Relaxed point defects in HoPdCu4 (F-43m)

Each is one defect in a periodic cell, named by the atoms that it adds and removes. Nearby atoms may have rearranged, and its site needn't be the most stable one. Unless it was free, the lattice is the bulk crystal's, which may come from another functional.

One interstitial H atom (Cu8HHo2Pd2), relaxed in r2SCAN with the lattice free:
13
Lattice="-3.5664 0.0212 3.4808 -0.0001 0.0426 6.9617 -7.1328 7.0321 7.004" pbc="T T T"
Cu -4.416 2.604 4.398
Pd -1.765 1.753 5.298
Cu -4.416 0.902 6.198
Cu -6.206 2.626 6.166
Ho -7.104 7.004 7.092
Cu -2.639 0.901 7.91
Cu -6.151 4.347 7.876
H -7.291 5.269 8.8
Ho -7.104 3.534 10.508
Cu -7.958 6.185 11.434
Pd -5.479 5.29 12.281
Cu -7.958 4.395 13.127
Cu -9.717 6.212 13.205
